Relaxed structures: W(110) on TaN-ended TaN(11−21) (ε-TaN structure)

The metal film is strained to fit the substrate, and the learned potential PET-MAD placed it. DFT then relaxed the substrate's upper half and the film's two nearest planes, with the rest of the film rigid.

The substrate's slab alone (30 N and 30 Ta atoms), relaxed in r2SCAN+rVV10:
60
Lattice="5.9465 0 0 -1.6911 11.7721 0 0 0 28.888" pbc="T T F"
N 4.218 2.735 5.5
N 3.372 8.621 5.5
N 1.261 1.68 6.33
Ta 4.178 4.463 6.257
N 0.416 7.566 6.33
Ta 3.333 10.348 6.257
N 3.668 0.062 6.574
N 2.823 5.948 6.574
Ta 5.208 1.657 6.729
Ta 4.363 7.543 6.729
Ta 0.792 5.702 6.825
Ta -0.053 11.588 6.825
Ta 2.24 2.652 7.735
Ta 1.394 8.538 7.735
N 5.058 5.81 8.11
N 4.213 11.696 8.11
N 4.017 1.968 8.535
N 1.384 4.321 8.486
N 3.172 7.854 8.535
N 0.539 10.207 8.486
Ta 5.268 3.783 8.735
Ta 3.004 5.747 8.731
Ta 4.422 9.669 8.735
Ta 2.158 11.633 8.731
Ta 0.846 0.976 9.685
Ta 0 6.862 9.685
N 3.636 4.202 10.105
N 2.791 10.088 10.105
N 2.614 0.349 10.457
N -0.016 2.622 10.471
N 1.768 6.235 10.457
N -0.862 8.508 10.471
Ta 3.816 2.13 10.663
Ta 1.577 4.08 10.658
Ta 2.971 8.016 10.663
Ta 0.731 9.966 10.658
Ta 4.526 5.214 11.635
Ta 3.681 11.1 11.635
N 2.259 2.595 12.105
N 1.414 8.482 12.105
N 4.49 1.013 12.363
N 0.373 4.581 12.362
N 3.645 6.899 12.363
N -0.472 10.467 12.362
Ta 2.395 0.5 12.614
Ta 0.161 2.434 12.615
Ta 1.549 6.386 12.614
Ta -0.684 8.32 12.615
Ta 3.181 3.662 13.612
Ta 2.336 9.548 13.612
N 0.767 0.878 13.938
N -0.078 6.764 13.938
Ta 4.693 0.767 14.376
N 4.934 2.94 14.389
Ta 0.1 4.75 14.375
N 2.214 5.297 14.387
Ta 3.847 6.654 14.376
N 4.089 8.826 14.389
Ta -0.746 10.636 14.375
N 1.369 11.183 14.387

The strained film alone (40 W atoms), relaxed in r2SCAN+rVV10:
40
Lattice="5.9465 0 0 -1.6911 11.7721 0 0 0 28.888" pbc="T T F"
W 0.327 1.589 16.634
W 3.3 1.589 16.634
W 1.773 3.944 16.634
W 4.746 3.944 16.634
W 0.245 6.298 16.634
W 3.218 6.298 16.634
W 1.691 8.653 16.634
W 4.664 8.653 16.634
W 0.163 11.007 16.634
W 3.137 11.007 16.634
W 1.814 1.59 18.799
W 4.788 1.59 18.799
W 0.287 3.944 18.799
W 3.26 3.944 18.799
W 1.733 6.299 18.799
W 4.706 6.299 18.799
W 0.205 8.653 18.799
W 3.178 8.653 18.799
W -1.322 11.007 18.799
W 1.651 11.007 18.799
W 0.328 1.59 21.058
W 3.302 1.59 21.058
W 1.774 3.945 21.058
W 4.747 3.945 21.058
W 0.247 6.299 21.058
W 3.22 6.299 21.058
W 1.692 8.653 21.058
W 4.666 8.653 21.058
W 0.165 11.008 21.058
W 3.138 11.008 21.058
W 1.815 1.59 23.294
W 4.788 1.59 23.294
W 0.287 3.945 23.294
W 3.261 3.945 23.294
W 1.733 6.299 23.294
W 4.706 6.299 23.294
W 0.206 8.653 23.294
W 3.179 8.653 23.294
W -1.322 11.008 23.294
W 1.651 11.008 23.294
